Relaxed crystal structures

Sr2TiTaO6 (P-1), relaxed in r2SCAN+U:
{"group": "P-1", "cell": {"a": 5.582, "b": 5.625, "c": 5.639, "alpha": 119.52, "beta": 90.96, "gamma": 118.81}, "sites": [["Sr", "2i", 0.2523, 0.5037, 0.7492], ["Ti", "1a", 0, 0, 0], ["Ta", "1f", 0.5, 0, 0.5], ["O", "2i", 0.1969, 0.9685, 0.2713], ["O", "2i", 0.2672, 0.5108, 0.2805], ["O", "2i", 0.2991, 0.0148, 0.788]]}

SrLaTi2O6 (Imm2), relaxed in r2SCAN+U:
{"group": "Imm2", "cell": {"a": 5.548, "b": 7.814, "c": 5.597}, "sites": [["Sr", "2a", 0, 0, 0.502], ["La", "2b", 0, 0.5, 0.4933], ["Ti", "4d", 0, 0.2493, 0.0002], ["O", "2a", 0, 0, 0.0538], ["O", "2b", 0, 0.5, 0.9313], ["O", "8e", 0.246, 0.2824, 0.2537]]}

BaLaTi2O6 (Fm-3m), relaxed in r2SCAN+U:
{"group": "Fm-3m", "cell": {"a": 7.942}, "sites": [["Ba", "4a", 0, 0, 0], ["La", "4b", 0.5, 0.5, 0.5], ["Ti", "8c", 0.25, 0.25, 0.25], ["O", "24d", 0, 0.25, 0.25]]}

SrAcTi2O6 (Fm-3m), relaxed in r2SCAN+U:
{"group": "Fm-3m", "cell": {"a": 7.919}, "sites": [["Sr", "4a", 0, 0, 0], ["Ac", "4b", 0.5, 0.5, 0.5], ["Ti", "8c", 0.25, 0.25, 0.25], ["O", "24d", 0, 0.25, 0.25]]}

Ac2AlTiO6 (I4/mmm), relaxed in r2SCAN+U:
{"group": "I4/mmm", "cell": {"a": 5.627, "c": 7.749}, "sites": [["Ac", "4d", 0, 0.5, 0.25], ["Ti", "2a", 0, 0, 0], ["Al", "2b", 0, 0, 0.5], ["O", "4e", 0, 0, 0.2539], ["O", "8h", 0.2603, 0.2603, 0]]}

TiNb2O3 (Imma), relaxed in r2SCAN+U:
{"group": "Imma", "cell": {"a": 5.909, "b": 8.31, "c": 5.899}, "sites": [["Ti", "4c", 0.25, 0.25, 0.25], ["Nb", "4a", 0, 0, 0], ["Nb", "4d", 0.25, 0.25, 0.75], ["O", "4e", 0, 0.25, 0.4953], ["O", "8g", 0.25, 0.0028, 0.25]]}

Ac2AlTiO6 (R-3), relaxed in r2SCAN+U:
{"group": "R-3", "cell": {"a": 5.628, "c": 13.442}, "sites": [["Ac", "6c", 0, 0, 0.2491], ["Ti", "3a", 0, 0, 0], ["Al", "3b", 0, 0, 0.5], ["O", "18f", 0.2038, 0.3466, 0.0847]]}

Ac2AlTiO6 (I4/mmm), relaxed in HSE06:
{"group": "I4/mmm", "cell": {"a": 5.605, "c": 7.72}, "sites": [["Ac", "4d", 0, 0.5, 0.25], ["Ti", "2a", 0, 0, 0], ["Al", "2b", 0, 0, 0.5], ["O", "4e", 0, 0, 0.2534], ["O", "8h", 0.2597, 0.2597, 0]]}

Ac2AlTiO6 (Cmmm), relaxed in r2SCAN+U:
{"group": "Cmmm", "cell": {"a": 7.727, "b": 7.93, "c": 4.011}, "sites": [["Al", "2a", 0, 0, 0], ["Ac", "4f", 0.25, 0.25, 0.5], ["Ti", "2b", 0.5, 0, 0], ["O", "2c", 0.5, 0, 0.5], ["O", "2d", 0, 0, 0.5], ["O", "4g", 0.2446, 0, 0], ["O", "4i", 0, 0.2376, 0]]}
